Relaxed structures from a DFT study of these cases:
- the reaction In(SCH3)2* + CH3SH(g) → In(SCH3)3* + H* (on O) at a top In atom (originally bonded to 5 O) on bare bixbyite In2O3(111)
- the reaction In(SCH3)3* + 3 H* (on O) → In vacancy holding 3 H + In(SCH3)3(g) at a top In atom (originally bonded to 5 O) on bare bixbyite In2O3(111)
- the reaction In* + 3 CH3SH(g) → In vacancy holding 3 H + In(SCH3)3(g) at a top In atom (originally bonded to 5 O) on bare bixbyite In2O3(111)
- the etch reaction 1/2 In2O3(s) + 3 CH3SH(g) → In(SCH3)3(g) + 1.5 H2O(g) of bulk In2O3 (Ia-3)
- a top In atom (originally bonded to 5 O) carrying 2 SCH3 (the surface has 2 H on its O atoms) on bare bixbyite In2O3(111)
- a top In atom (originally bonded to 5 O) carrying 3 SCH3 (the surface has 3 H on its O atoms) on bare bixbyite In2O3(111)

They can include metastable forms and reference structures, such as a clean host or a free molecule. Learned potentials proposed many of the starting structures, and made any amorphous part.

A slab (C3H12In48O72S3), relaxed in r2SCAN+rVV10 with the first 40 atoms held:
138
Lattice="14.3236 0 0 -7.1618 12.4046 0 0 0 27.5" pbc="T T F"
O -0.072 6.263 6
O 1.769 9.211 6
O -1.705 9.331 6
O 3.417 6.011 6.369
O -3.668 6.436 6.37
O 0.243 12.359 6.369
O 10.505 0.03 6.508
O 8.788 2.981 6.468
O 1.933 3.287 6.508
O 5.347 3.3 6.468
O 7.343 6.12 6.468
O 9.039 9.083 6.508
In -0.003 8.268 6.784
In 6.966 1.944 6.857
In 9.152 5.06 6.857
In 5.36 5.396 6.857
In -1.804 5.543 6.966
In 3.259 8.071 6.965
In -1.463 11.191 6.966
In 10.611 2.016 7.104
In 3.6 2.203 7.105
In 1.517 5.307 7.093
In 7.267 8.181 7.105
In -3.327 8.433 7.094
In 1.802 11.065 7.093
In 0.326 2.225 7.333
In -5.4 11.005 7.333
In 5.066 11.575 7.333
O 1.904 0.682 7.372
O 12.775 1.308 7.37
O 6.798 10.41 7.373
O 5.116 0.781 7.595
O 11.085 4.04 7.595
O 5.277 7.579 7.595
O -0.346 4.232 7.854
O 3.665 9.989 7.854
O -3.326 10.585 7.854
O 1.596 7.308 8.069
O -1.633 7.364 8.07
O 0.03 10.133 8.069
O 7.191 2.215 8.975
O 5.446 5.021 8.986
O 8.814 5.163 8.957
O 10.515 1.825 9.228
O 3.526 2.38 9.245
O 7.48 8.197 9.237
O 1.919 4.871 9.335
O 1.975 11.651 9.343
O -3.916 8.3 9.367
O 0.317 1.992 9.468
O -5.593 11.156 9.471
O 5.28 11.687 9.463
In 5.356 1.245 9.746
In 10.539 4 9.749
In 12.586 1.366 9.823
In 5.572 7.118 9.78
In 6.852 10.222 9.826
In 2.053 0.848 9.856
In 0 4.14 9.975
In 7.184 4.16 9.975
In -3.589 10.334 9.97
In 3.58 10.345 9.966
In 1.733 6.907 10.127
In -2.053 7.445 10.115
In 0.313 10.446 10.102
In 8.725 1.148 10.173
In 3.758 4.279 10.221
In 8.966 6.989 10.191
O -0.334 6.276 10.468
O 1.879 9.011 10.459
O -1.568 9.539 10.483
O -1.94 3.4 10.569
O 5.184 9.038 10.574
O -3.247 12.367 10.593
O 6.845 0.055 10.717
O 10.838 5.891 10.718
O 3.787 6.452 10.754
O 5.585 3.072 11.048
O 8.87 3.232 10.993
O 7.095 6.072 11.001
O 1.702 0.981 11.912
O 12.749 0.969 11.869
O 7.129 10.569 11.866
H 5.477 3.087 12.013
O 0.292 4.051 12.097
O -3.846 10.081 12.092
O 3.497 10.691 12.078
O 3.177 4.151 12.22
O 9.096 0.697 12.283
O 9.194 7.498 12.349
O 1.482 7.004 12.503
In -0.353 6.046 12.613
O -1.928 7.595 12.582
In 2.111 9.091 12.594
In -1.772 9.669 12.614
O 0.367 10.245 12.6
In 10.717 6.086 12.848
In 5.343 9.596 12.849
In -3.86 12.207 12.843
In -0.029 12.398 12.832
In -1.505 2.97 12.861
In 3.569 6.149 12.923
In 11.091 0.188 12.961
In 8.609 9.504 12.98
In 1.795 2.826 13.062
In 9.071 2.895 13.076
In 7.375 6.38 13.09
In 0.013 0.024 13.165
O 3.796 8.225 13.42
O -1.876 11.609 13.41
O -1.959 4.989 13.456
O 8.982 4.977 13.498
O 7.219 1.98 13.621
O 10.952 2.234 13.616
O 6.937 8.374 13.602
O 5.547 5.565 13.657
O 3.459 1.686 13.899
O 5.402 11.456 13.942
O 0.06 2.012 13.96
O -5.47 11.343 13.957
H 6.695 2.251 14.42
H 3.562 1.586 14.851
S 2.645 4.991 15.13
In 5.157 5.027 15.632
H 1.719 7.149 15.704
H 5.985 8.474 15.705
H 4.27 8.23 16.082
S 5.879 2.78 16.256
C 1.926 6.235 16.258
H 8.129 3.732 16.433
C 5.276 8.247 16.497
H 1.006 5.827 16.67
C 7.453 3.194 17.097
H 2.631 6.444 17.063
S 5.703 6.661 17.309
H 5.334 9.008 17.274
H 7.915 2.255 17.396
H 7.263 3.797 17.983

A slab (C3H12In48O72S3), relaxed in r2SCAN+rVV10 with the first 40 atoms held:
138
Lattice="14.3236 0 0 -7.1618 12.4046 0 0 0 27.5" pbc="T T F"
O -0.072 6.263 6
O 1.769 9.211 6
O -1.705 9.331 6
O 3.417 6.011 6.369
O -3.668 6.436 6.37
O 0.243 12.359 6.369
O 10.505 0.03 6.508
O 8.788 2.981 6.468
O 1.933 3.287 6.508
O 5.347 3.3 6.468
O 7.343 6.12 6.468
O 9.039 9.083 6.508
In -0.003 8.268 6.784
In 6.966 1.944 6.857
In 9.152 5.06 6.857
In 5.36 5.396 6.857
In -1.804 5.543 6.966
In 3.259 8.071 6.965
In -1.463 11.191 6.966
In 10.611 2.016 7.104
In 3.6 2.203 7.105
In 1.517 5.307 7.093
In 7.267 8.181 7.105
In -3.327 8.433 7.094
In 1.802 11.065 7.093
In 0.326 2.225 7.333
In -5.4 11.005 7.333
In 5.066 11.575 7.333
O 1.904 0.682 7.372
O 12.775 1.308 7.37
O 6.798 10.41 7.373
O 5.116 0.781 7.595
O 11.085 4.04 7.595
O 5.277 7.579 7.595
O -0.346 4.232 7.854
O 3.665 9.989 7.854
O -3.326 10.585 7.854
O 1.596 7.308 8.069
O -1.633 7.364 8.07
O 0.03 10.133 8.069
O 7.181 2.222 8.978
O 5.448 5.028 8.993
O 8.817 5.165 8.959
O 10.514 1.822 9.224
O 3.527 2.384 9.248
O 7.485 8.201 9.237
O 1.918 4.866 9.339
O 1.97 11.647 9.341
O -3.919 8.297 9.376
O 0.318 1.991 9.468
O -5.588 11.154 9.464
O 5.273 11.688 9.461
In 5.357 1.251 9.749
In 10.533 4.002 9.748
In 2.056 0.841 9.836
In 12.583 1.366 9.82
In 5.591 7.112 9.798
In 6.851 10.224 9.81
In -0.006 4.141 9.972
In 7.185 4.177 9.996
In -3.586 10.333 9.966
In 3.573 10.343 9.96
In 1.734 6.904 10.123
In -2.056 7.44 10.116
In 0.312 10.441 10.1
In 8.72 1.148 10.162
In 3.757 4.281 10.234
In 8.964 6.99 10.221
O -0.33 6.277 10.47
O 1.873 9.005 10.467
O -1.566 9.535 10.486
O -1.947 3.399 10.566
O 5.178 9.041 10.562
O -3.244 12.368 10.59
O 6.845 0.05 10.716
O 10.843 5.89 10.726
O 3.782 6.451 10.753
O 8.867 3.216 10.984
O 7.127 6.088 11.026
O 5.574 3.088 11.057
O 7.135 10.6 11.839
O 1.698 0.957 11.893
O 12.744 0.97 11.866
H 5.484 3.159 12.021
O 0.275 4.043 12.094
O -3.847 10.083 12.085
O 3.485 10.686 12.074
O 3.127 4.149 12.239
O 9.099 0.692 12.273
O 9.212 7.494 12.393
O 1.489 6.989 12.52
In -0.354 6.044 12.613
O -1.919 7.591 12.588
In 2.111 9.077 12.602
In -1.777 9.663 12.615
O 0.367 10.234 12.616
In 5.335 9.609 12.804
In -3.861 12.201 12.838
In -0.022 12.38 12.826
In -1.515 2.966 12.864
In 3.571 6.144 12.916
In 10.724 6.073 12.861
In 11.09 0.181 12.958
In 1.771 2.786 13.012
In 8.601 9.504 12.953
In 9.083 2.872 13.065
In 0.006 0.012 13.154
In 7.398 6.373 13.184
O 5.542 5.392 13.404
O 3.808 8.224 13.434
O -1.88 11.608 13.406
O 9.016 4.931 13.465
O -1.948 4.983 13.471
O 6.903 8.395 13.506
O 10.958 2.213 13.634
O 7.237 1.94 13.653
O 3.411 1.68 13.947
O 5.398 11.449 13.935
O 0.06 2 13.956
O -5.473 11.335 13.954
H 6.693 2.153 14.45
H 3.361 1.499 14.892
In 5.382 4.813 15.384
S 2.898 5.301 15.368
H 5.489 8.012 15.588
H 3.123 7.683 15.775
S 7.205 6.343 16.08
S 5.753 2.583 16.28
C 2.614 6.862 16.277
H 1.539 7.039 16.284
H 6.916 8.708 16.347
C 6.228 7.866 16.373
H 8.107 3.215 16.526
C 7.317 2.867 17.189
H 2.96 6.757 17.303
H 5.757 7.806 17.352
H 7.608 1.91 17.619
H 7.174 3.592 17.986

A slab (C3H12In48O72S3), relaxed in r2SCAN+rVV10 with the first 40 atoms held:
138
Lattice="14.3236 0 0 -7.1618 12.4046 0 0 0 27.5" pbc="T T F"
O -0.072 6.263 6
O 1.769 9.211 6
O -1.705 9.331 6
O 3.417 6.011 6.369
O -3.668 6.436 6.37
O 0.243 12.359 6.369
O 10.505 0.03 6.508
O 8.788 2.981 6.468
O 1.933 3.287 6.508
O 5.347 3.3 6.468
O 7.343 6.12 6.468
O 9.039 9.083 6.508
In -0.003 8.268 6.784
In 6.966 1.944 6.857
In 9.152 5.06 6.857
In 5.36 5.396 6.857
In -1.804 5.543 6.966
In 3.259 8.071 6.965
In -1.463 11.191 6.966
In 10.611 2.016 7.104
In 3.6 2.203 7.105
In 1.517 5.307 7.093
In 7.267 8.181 7.105
In -3.327 8.433 7.094
In 1.802 11.065 7.093
In 0.326 2.225 7.333
In -5.4 11.005 7.333
In 5.066 11.575 7.333
O 1.904 0.682 7.372
O 12.775 1.308 7.37
O 6.798 10.41 7.373
O 5.116 0.781 7.595
O 11.085 4.04 7.595
O 5.277 7.579 7.595
O -0.346 4.232 7.854
O 3.665 9.989 7.854
O -3.326 10.585 7.854
O 1.596 7.308 8.069
O -1.633 7.364 8.07
O 0.03 10.133 8.069
O 7.18 2.222 8.978
O 5.449 5.029 8.994
O 8.817 5.165 8.959
O 10.514 1.822 9.224
O 3.527 2.385 9.248
O 7.485 8.201 9.237
O 1.918 4.866 9.34
O 1.971 11.647 9.341
O -3.919 8.297 9.376
O 0.318 1.991 9.468
O -5.587 11.154 9.464
O 5.274 11.688 9.461
In 5.357 1.252 9.749
In 10.533 4.003 9.747
In 2.056 0.841 9.835
In 12.584 1.367 9.819
In 5.592 7.112 9.799
In 6.851 10.223 9.809
In -0.006 4.141 9.972
In 7.185 4.178 9.996
In -3.586 10.333 9.967
In 3.574 10.342 9.96
In 1.735 6.903 10.123
In -2.056 7.44 10.116
In 0.312 10.44 10.1
In 8.719 1.148 10.16
In 3.757 4.282 10.235
In 8.964 6.99 10.221
O -0.33 6.278 10.471
O 1.874 9.004 10.467
O -1.567 9.535 10.486
O -1.947 3.4 10.566
O 5.179 9.041 10.563
O -3.244 12.369 10.59
O 6.845 0.05 10.715
O 10.843 5.891 10.725
O 3.782 6.451 10.754
O 8.867 3.215 10.982
O 7.128 6.089 11.027
O 5.573 3.089 11.058
O 7.136 10.599 11.839
O 1.698 0.956 11.892
O 12.744 0.971 11.864
H 5.483 3.161 12.022
O 0.276 4.043 12.094
O -3.847 10.083 12.086
O 3.485 10.686 12.074
O 3.126 4.15 12.241
O 9.099 0.692 12.271
O 9.212 7.494 12.395
O 1.49 6.988 12.523
In -0.353 6.044 12.614
O -1.919 7.591 12.589
In 2.111 9.076 12.602
In -1.776 9.662 12.615
O 0.367 10.234 12.615
In 5.336 9.609 12.806
In -3.86 12.201 12.838
In -0.022 12.378 12.825
In -1.515 2.966 12.863
In 3.572 6.144 12.919
In 10.725 6.072 12.861
In 11.09 0.182 12.955
In 1.771 2.785 13.01
In 8.6 9.504 12.955
In 0.006 0.013 13.149
In 9.085 2.87 13.062
In 7.401 6.375 13.187
O 5.545 5.387 13.397
O 3.808 8.224 13.434
O -1.879 11.607 13.406
O 9.019 4.927 13.46
O -1.947 4.983 13.47
O 6.903 8.397 13.517
O 10.959 2.212 13.635
O 7.238 1.937 13.654
O 3.411 1.681 13.946
O 5.399 11.452 13.931
O 0.06 2 13.955
O -5.473 11.336 13.955
H 6.691 2.146 14.451
H 3.362 1.5 14.892
In 5.394 4.795 15.371
S 2.915 5.309 15.379
H 5.545 8.004 15.646
H 3.146 7.694 15.764
S 7.248 6.3 16.056
S 5.75 2.57 16.286
C 2.647 6.878 16.282
H 1.572 7.052 16.304
C 6.286 7.817 16.419
H 6.982 8.652 16.428
H 8.125 3.131 16.493
C 7.328 2.84 17.175
H 3.009 6.781 17.302
H 5.822 7.715 17.398
H 7.588 1.892 17.644
H 7.216 3.603 17.941

A slab (C3H12In48O72S3), relaxed in r2SCAN+rVV10 with the first 40 atoms held:
138
Lattice="14.3236 0 0 -7.1618 12.4046 0 0 0 27.5" pbc="T T F"
O -0.072 6.263 6
O 1.769 9.211 6
O -1.705 9.331 6
O 3.417 6.011 6.369
O -3.668 6.436 6.37
O 0.243 12.359 6.369
O 10.505 0.03 6.508
O 8.788 2.981 6.468
O 1.933 3.287 6.508
O 5.347 3.3 6.468
O 7.343 6.12 6.468
O 9.039 9.083 6.508
In -0.003 8.268 6.784
In 6.966 1.944 6.857
In 9.152 5.06 6.857
In 5.36 5.396 6.857
In -1.804 5.543 6.966
In 3.259 8.071 6.965
In -1.463 11.191 6.966
In 10.611 2.016 7.104
In 3.6 2.203 7.105
In 1.517 5.307 7.093
In 7.267 8.181 7.105
In -3.327 8.433 7.094
In 1.802 11.065 7.093
In 0.326 2.225 7.333
In -5.4 11.005 7.333
In 5.066 11.575 7.333
O 1.904 0.682 7.372
O 12.775 1.308 7.37
O 6.798 10.41 7.373
O 5.116 0.781 7.595
O 11.085 4.04 7.595
O 5.277 7.579 7.595
O -0.346 4.232 7.854
O 3.665 9.989 7.854
O -3.326 10.585 7.854
O 1.596 7.308 8.069
O -1.633 7.364 8.07
O 0.03 10.133 8.069
O 7.192 2.214 8.975
O 5.446 5.021 8.986
O 8.814 5.163 8.957
O 10.515 1.825 9.229
O 3.525 2.38 9.245
O 7.48 8.197 9.237
O 1.919 4.871 9.334
O 1.975 11.651 9.345
O -3.917 8.3 9.366
O 0.317 1.991 9.468
O -5.593 11.156 9.472
O 5.279 11.687 9.463
In 5.355 1.245 9.746
In 10.54 3.999 9.748
In 12.586 1.366 9.824
In 5.572 7.119 9.779
In 6.851 10.223 9.826
In 2.052 0.849 9.858
In 0.002 4.139 9.976
In 7.183 4.159 9.974
In -3.589 10.334 9.968
In 3.58 10.344 9.967
In 1.734 6.908 10.126
In -2.053 7.445 10.114
In 0.313 10.445 10.102
In 8.724 1.148 10.175
In 3.758 4.28 10.219
In 8.966 6.988 10.19
O -0.333 6.276 10.466
O 1.879 9.011 10.461
O -1.568 9.538 10.484
O -1.94 3.4 10.57
O 5.184 9.039 10.575
O -3.247 12.366 10.593
O 6.845 0.055 10.717
O 10.839 5.891 10.718
O 3.786 6.456 10.752
O 5.585 3.071 11.048
O 8.87 3.232 10.993
O 7.094 6.07 11
O 1.702 0.984 11.915
O 12.747 0.97 11.871
O 7.129 10.572 11.865
H 5.479 3.079 12.012
O 0.293 4.051 12.099
O -3.845 10.079 12.091
O 3.496 10.692 12.08
O 3.176 4.158 12.216
O 9.092 0.697 12.289
O 9.195 7.496 12.346
O 1.481 7.002 12.505
In -0.355 6.045 12.608
O -1.929 7.593 12.583
In 2.109 9.091 12.598
In -1.771 9.667 12.614
O 0.366 10.245 12.6
In 10.716 6.084 12.848
In 5.344 9.597 12.849
In -3.859 12.205 12.84
In -0.033 12.398 12.833
In -1.503 2.969 12.862
In 3.563 6.152 12.923
In 11.091 0.188 12.963
In 8.61 9.504 12.975
In 1.801 2.83 13.071
In 9.069 2.894 13.075
In 7.373 6.382 13.086
In 0.014 0.025 13.166
O 3.795 8.226 13.425
O -1.876 11.606 13.414
O -1.96 4.989 13.458
O 8.978 4.976 13.501
O 7.21 1.985 13.616
O 10.951 2.235 13.617
O 6.94 8.376 13.599
O 5.542 5.583 13.666
O 3.478 1.685 13.874
O 5.403 11.456 13.943
O 0.062 2.012 13.962
O -5.469 11.342 13.955
H 6.687 2.267 14.412
H 3.637 1.616 14.821
S 2.666 4.928 15.12
In 5.17 5.081 15.653
H 6.138 8.583 15.787
H 0.888 6.333 15.928
H 4.395 8.326 15.923
H 8.224 3.872 16.135
S 5.988 2.869 16.286
C 1.865 6.049 16.316
H 2.48 6.933 16.468
C 5.332 8.341 16.476
C 7.656 3.333 16.895
H 8.177 2.409 17.143
H 1.741 5.525 17.26
S 5.66 6.745 17.316
H 5.278 9.09 17.264
H 7.575 3.95 17.787

A slab (C3H12In48O72S3), relaxed in r2SCAN+rVV10 with the first 40 atoms held:
138
Lattice="14.3236 0 0 -7.1618 12.4046 0 0 0 27.5" pbc="T T F"
O -0.072 6.263 6
O 1.769 9.211 6
O -1.705 9.331 6
O 3.417 6.011 6.369
O -3.668 6.436 6.37
O 0.243 12.359 6.369
O 10.505 0.03 6.508
O 8.788 2.981 6.468
O 1.933 3.287 6.508
O 5.347 3.3 6.468
O 7.343 6.12 6.468
O 9.039 9.083 6.508
In -0.003 8.268 6.784
In 6.966 1.944 6.857
In 9.152 5.06 6.857
In 5.36 5.396 6.857
In -1.804 5.543 6.966
In 3.259 8.071 6.965
In -1.463 11.191 6.966
In 10.611 2.016 7.104
In 3.6 2.203 7.105
In 1.517 5.307 7.093
In 7.267 8.181 7.105
In -3.327 8.433 7.094
In 1.802 11.065 7.093
In 0.326 2.225 7.333
In -5.4 11.005 7.333
In 5.066 11.575 7.333
O 1.904 0.682 7.372
O 12.775 1.308 7.37
O 6.798 10.41 7.373
O 5.116 0.781 7.595
O 11.085 4.04 7.595
O 5.277 7.579 7.595
O -0.346 4.232 7.854
O 3.665 9.989 7.854
O -3.326 10.585 7.854
O 1.596 7.308 8.069
O -1.633 7.364 8.07
O 0.03 10.133 8.069
O 7.252 2.178 8.951
O 5.425 5.052 8.962
O 8.766 5.105 8.963
O 10.511 1.825 9.232
O 3.444 2.371 9.221
O 7.471 8.186 9.233
O 1.938 4.863 9.349
O -3.907 8.292 9.317
O 1.987 11.634 9.376
O 0.309 1.976 9.487
O -5.596 11.158 9.483
O 5.311 11.662 9.481
In 5.371 1.305 9.736
In 2.049 0.848 9.833
In 12.565 1.365 9.796
In 10.522 4.005 9.787
In 5.576 7.117 9.767
In 6.898 10.209 9.899
In 0.009 4.137 9.974
In 7.1 4.088 10.03
In -3.588 10.301 9.951
In 3.597 10.333 9.982
In 1.731 6.91 10.091
In 8.978 6.929 10.072
In -2.047 7.429 10.122
In 0.302 10.459 10.115
In 8.726 1.141 10.195
In 3.797 4.25 10.23
O -0.289 6.274 10.473
O 1.877 9.001 10.499
O -1.579 9.555 10.498
O -3.241 12.352 10.499
O -1.936 3.392 10.566
O 5.237 9.049 10.639
O 6.829 0.06 10.746
O 10.86 5.893 10.732
O 3.765 6.504 10.734
O 5.477 3.048 10.984
O 8.853 3.215 11.023
O 6.982 6.01 11.025
O 12.7 0.955 11.841
O 1.753 0.957 11.985
O 7.298 10.529 11.986
O 0.257 4.032 12.109
O 9.111 7.508 12.066
O -3.85 10.154 12.099
O 3.527 10.667 12.112
H 4.704 2.314 12.216
O 3.076 4.286 12.233
O 9.092 0.682 12.311
O -1.873 7.61 12.468
In -0.376 6.035 12.614
In 2.104 9.125 12.631
O 0.367 10.276 12.629
In -3.681 12.253 12.642
O 1.446 7.031 12.663
In -1.762 9.658 12.651
In -1.578 3.003 12.844
In 3.444 6.231 12.84
In 7.12 0.061 12.866
In 5.41 9.571 12.874
In 14.294 0.041 13.042
In 11.073 0.183 12.981
O 4.282 1.827 12.999
In -3.61 6.31 12.969
In 7.511 6.394 13.012
In 1.756 2.864 13.086
In 9.01 2.904 13.118
In 8.783 9.337 13.115
O 3.822 8.207 13.443
O -1.994 5.032 13.456
O 9.04 5.017 13.49
O -1.862 11.576 13.498
O 10.921 2.229 13.628
O 6.971 8.317 13.68
O 7.183 2.005 13.768
O -0.007 1.959 13.921
O 5.44 11.446 13.929
O -5.344 11.43 14.063
S 5.527 5.222 14.184
O -4.117 8.1 14.325
In 5.331 2.606 14.64
H -5.259 11.534 15.018
S 2.787 3.559 15.298
H -4.156 8.029 15.283
H 5.491 7.121 15.624
C 5.518 6.049 15.808
H 7.787 1.117 16.172
H 0.973 2.241 16.155
H -0.447 12.097 16.179
H 4.634 5.714 16.347
H 6.419 5.773 16.352
C 1.951 2.519 16.546
C 6.983 0.611 16.701
H 2.555 1.635 16.745
S 5.528 1.699 16.869
H 1.847 3.094 17.463
H 7.317 0.365 17.708

A slab (C3H12In48O72S3), relaxed in r2SCAN+rVV10 with the first 40 atoms held:
138
Lattice="14.3236 0 0 -7.1618 12.4046 0 0 0 27.5" pbc="T T F"
O -0.072 6.263 6
O 1.769 9.211 6
O -1.705 9.331 6
O 3.417 6.011 6.369
O -3.668 6.436 6.37
O 0.243 12.359 6.369
O 10.505 0.03 6.508
O 8.788 2.981 6.468
O 1.933 3.287 6.508
O 5.347 3.3 6.468
O 7.343 6.12 6.468
O 9.039 9.083 6.508
In -0.003 8.268 6.784
In 6.966 1.944 6.857
In 9.152 5.06 6.857
In 5.36 5.396 6.857
In -1.804 5.543 6.966
In 3.259 8.071 6.965
In -1.463 11.191 6.966
In 10.611 2.016 7.104
In 3.6 2.203 7.105
In 1.517 5.307 7.093
In 7.267 8.181 7.105
In -3.327 8.433 7.094
In 1.802 11.065 7.093
In 0.326 2.225 7.333
In -5.4 11.005 7.333
In 5.066 11.575 7.333
O 1.904 0.682 7.372
O 12.775 1.308 7.37
O 6.798 10.41 7.373
O 5.116 0.781 7.595
O 11.085 4.04 7.595
O 5.277 7.579 7.595
O -0.346 4.232 7.854
O 3.665 9.989 7.854
O -3.326 10.585 7.854
O 1.596 7.308 8.069
O -1.633 7.364 8.07
O 0.03 10.133 8.069
O 8.81 5.187 8.94
O 7.182 2.22 8.982
O 5.438 5.028 8.983
O 10.51 1.838 9.228
O 7.475 8.212 9.232
O 3.541 2.369 9.258
O -3.931 8.294 9.339
O 1.967 11.655 9.328
O 1.911 4.864 9.357
O 0.308 1.978 9.496
O -5.599 11.167 9.48
O 5.288 11.688 9.461
In 10.541 4.013 9.739
In 5.382 1.212 9.775
In 5.564 7.128 9.778
In 6.846 10.224 9.828
In 2.061 0.854 9.865
In 12.557 1.346 9.887
In -0.02 4.141 9.969
In 7.184 4.182 9.96
In -3.604 10.318 9.951
In 3.577 10.357 9.964
In 1.727 6.921 10.129
In -2.061 7.441 10.098
In 0.307 10.441 10.11
In 8.709 1.158 10.158
In 3.758 4.277 10.213
In 8.957 6.998 10.179
O -1.607 9.525 10.444
O -0.339 6.279 10.47
O 1.906 9.006 10.456
O -1.948 3.398 10.591
O 5.188 9.039 10.583
O -3.248 12.344 10.591
O 10.84 5.906 10.709
O 6.86 0.038 10.783
O 3.777 6.434 10.751
O 8.88 3.324 10.981
O 7.093 6.091 10.985
O 5.62 3.069 11.054
O 12.659 0.95 11.94
O 7.125 10.588 11.877
O 1.803 1.003 11.967
H 5.363 3.241 11.972
O 0.288 4.068 12.091
O -3.87 10.068 12.085
O 3.506 10.713 12.051
O 9.09 0.872 12.207
O 3.278 4.076 12.27
O 9.178 7.532 12.318
O 0.317 10.138 12.443
O 1.492 6.999 12.512
In -0.357 6.061 12.613
O -1.937 7.594 12.595
In 2.127 9.138 12.618
In -1.787 9.659 12.574
In 10.726 6.135 12.837
In -3.824 12.132 12.814
In -1.558 2.951 12.874
In 3.555 6.191 12.912
In 5.329 9.615 12.858
In 1.734 2.87 13.021
In 9.154 2.978 13.046
In 8.58 9.501 12.986
In 0.191 12.235 12.969
In 7.364 6.373 13.076
In 14.277 0.023 13.167
In 10.925 0.128 13.175
O -1.964 4.988 13.434
O 3.801 8.239 13.43
O -1.841 11.585 13.401
O 9.02 5.055 13.515
O 5.538 5.431 13.493
O 6.913 8.353 13.616
O 10.945 2.241 13.731
O 0.044 2.016 13.956
O -5.467 11.366 13.957
O 5.397 11.438 13.991
S 6.973 2.228 14.166
O 1.912 11.692 14.287
S 3.527 1.885 14.655
O 2.958 5.189 14.771
In 4.845 4.092 14.901
H 1.884 11.469 15.222
H 2.866 5.774 15.533
H 8.501 1.3 15.79
C 7.523 1.77 15.849
H 2.007 0.567 15.912
H 7.736 5.321 15.994
C 2.562 1.474 16.148
H 6.518 6.632 16.057
H 6.792 1.076 16.261
H 1.874 2.283 16.378
H 7.547 2.667 16.464
C 6.959 5.795 16.599
H 3.252 1.299 16.971
S 5.681 4.584 17.115
H 7.415 6.173 17.513

A slab (C3H12In48O72S3), relaxed in r2SCAN+rVV10 with the first 40 atoms held:
138
Lattice="14.3236 0 0 -7.1618 12.4046 0 0 0 27.5" pbc="T T F"
O -0.072 6.263 6
O 1.769 9.211 6
O -1.705 9.331 6
O 3.417 6.011 6.369
O -3.668 6.436 6.37
O 0.243 12.359 6.369
O 10.505 0.03 6.508
O 8.788 2.981 6.468
O 1.933 3.287 6.508
O 5.347 3.3 6.468
O 7.343 6.12 6.468
O 9.039 9.083 6.508
In -0.003 8.268 6.784
In 6.966 1.944 6.857
In 9.152 5.06 6.857
In 5.36 5.396 6.857
In -1.804 5.543 6.966
In 3.259 8.071 6.965
In -1.463 11.191 6.966
In 10.611 2.016 7.104
In 3.6 2.203 7.105
In 1.517 5.307 7.093
In 7.267 8.181 7.105
In -3.327 8.433 7.094
In 1.802 11.065 7.093
In 0.326 2.225 7.333
In -5.4 11.005 7.333
In 5.066 11.575 7.333
O 1.904 0.682 7.372
O 12.775 1.308 7.37
O 6.798 10.41 7.373
O 5.116 0.781 7.595
O 11.085 4.04 7.595
O 5.277 7.579 7.595
O -0.346 4.232 7.854
O 3.665 9.989 7.854
O -3.326 10.585 7.854
O 1.596 7.308 8.069
O -1.633 7.364 8.07
O 0.03 10.133 8.069
O 8.806 5.193 8.934
O 7.186 2.223 8.958
O 5.415 5.023 8.997
O 10.518 1.837 9.218
O 7.473 8.21 9.233
O 3.542 2.385 9.27
O -3.932 8.294 9.344
O 1.969 11.649 9.309
O 1.917 4.861 9.393
O 0.304 1.983 9.494
O -5.598 11.166 9.478
O 5.289 11.687 9.462
In 10.532 4.01 9.737
In 2.058 0.857 9.848
In 5.382 1.217 9.762
In 5.557 7.124 9.78
In 6.846 10.222 9.824
In 12.555 1.347 9.891
In 7.175 4.18 9.937
In -0.029 4.146 9.971
In -3.601 10.317 9.951
In 3.576 10.361 9.965
In 8.71 1.156 10.117
In 1.727 6.921 10.134
In -2.062 7.447 10.105
In 0.309 10.453 10.112
In 8.956 6.995 10.175
In 3.755 4.271 10.297
O -1.602 9.533 10.444
O -0.343 6.281 10.471
O 1.907 9.008 10.454
O -1.958 3.399 10.59
O 5.186 9.037 10.581
O -3.254 12.348 10.581
O 10.833 5.902 10.708
O 6.859 0.056 10.765
O 3.783 6.433 10.79
O 5.598 3.066 11.05
O 8.858 3.316 10.953
O 7.088 6.089 10.98
O 1.783 1.006 11.947
O 12.656 0.954 11.944
O 7.13 10.587 11.873
H 5.733 2.974 12.004
O 9.141 0.839 12.131
O 0.25 4.072 12.099
O -3.858 10.064 12.086
O 3.51 10.712 12.057
O 9.181 7.516 12.335
O 3.207 4.143 12.372
O 0.333 10.185 12.439
O 1.475 7.022 12.512
In -0.374 6.074 12.616
O -1.946 7.603 12.583
In 2.118 9.156 12.616
In -1.762 9.677 12.577
In 10.705 6.1 12.833
In 5.332 9.627 12.849
In -3.812 12.139 12.781
In -1.595 2.954 12.88
In 3.534 6.235 12.945
In 1.68 2.847 13.008
In 9.081 2.902 13.011
In 8.59 9.507 12.986
In 0.2 12.317 12.962
In 7.37 6.384 13.061
In 14.271 0.02 13.164
In 10.919 0.134 13.181
O -1.978 4.997 13.45
O 3.796 8.271 13.447
O -1.822 11.617 13.381
O 8.972 4.993 13.484
O 5.539 5.496 13.549
O 7.164 2.061 13.592
O 6.918 8.364 13.611
O 10.906 2.251 13.723
O -5.455 11.381 13.942
O 0.017 2.011 13.964
O 5.397 11.44 13.991
O 1.885 11.795 14.309
S 3.629 1.888 14.485
H 6.998 2.202 14.545
In 4.901 4.075 14.872
H 1.832 11.812 15.268
S 2.844 5.422 15.41
H 8.231 4.839 15.68
H 4.332 7.309 15.808
H 2.335 0.465 15.875
C 3.026 1.279 16.092
C 3.57 6.793 16.388
S 6.492 3.352 16.548
H 2.514 2.087 16.611
C 7.655 4.768 16.602
H 2.768 7.491 16.617
H 3.873 0.921 16.672
H 7.124 5.699 16.792
H 3.979 6.393 17.314
H 8.332 4.576 17.433
